Relaxed structures: Fm-3m Pt(111) on P63/mmc Cr2AlC(0001)

1 cell of Pt(111) on 1 of Cr2AlC(0001), with [1-10] along [11-20]; the film is strained by +1.5% and +1.5% in the plane and −1.8% along its normal. The learned potential PET-MAD placed the film on the substrate, for up to three pairs of terminations. DFT then relaxed up to 6 Å on each side of the interface, with the rest of the substrate held and the rest of the film rigid, and the same atoms of each slab alone.

The interface (Al2C2Cr4Pt6), relaxed in r2SCAN+rVV10:
14
Lattice="2.8242 0 0 -1.4121 2.4459 0 0 0 38.4" pbc="T T F"
Cr 0.002 1.631 7.339
C 0.002 0.001 8.35
Cr 1.416 0.817 9.444
Al 0 1.631 11.543
Cr 1.419 0.811 13.626
C -1.407 2.443 14.695
Cr 0.006 1.627 15.755
Al 1.42 0.81 17.834
Pt 0.006 1.625 19.803
Pt 1.404 0.817 22.139
Pt 2.81 0.003 24.374
Pt 0 1.625 26.573
Pt 1.413 0.812 28.78
Pt 0.003 0.001 31.025

The strained slab of Fm-3m Pt(111) alone (Pt6), relaxed in r2SCAN+rVV10:
6
Lattice="2.8242 0 0 -1.4121 2.4459 0 0 0 25.6" pbc="T T F"
Pt -0.032 1.644 7.264
Pt 1.383 0.824 9.512
Pt 1.409 2.438 11.711
Pt 0.004 1.619 13.903
Pt 1.417 0.805 16.109
Pt -1.405 2.44 18.355

The interface (Al2C2Cr4Pt6), relaxed in r2SCAN+rVV10:
14
Lattice="2.8242 0 0 -1.4121 2.4459 0 0 0 38.4" pbc="T T F"
Al -0.005 1.637 7.242
Cr 1.412 0.818 9.417
C 0 0.004 10.475
Cr 0.001 1.633 11.556
Al 1.414 0.817 13.634
Cr 0.004 1.631 15.746
C 0.002 0.001 16.789
Cr 1.413 0.817 17.839
Pt -0.014 1.64 19.93
Pt 2.82 0.003 22.206
Pt 1.399 0.823 24.444
Pt -0.028 1.647 26.648
Pt 2.796 0.018 28.855
Pt 1.381 0.837 31.1
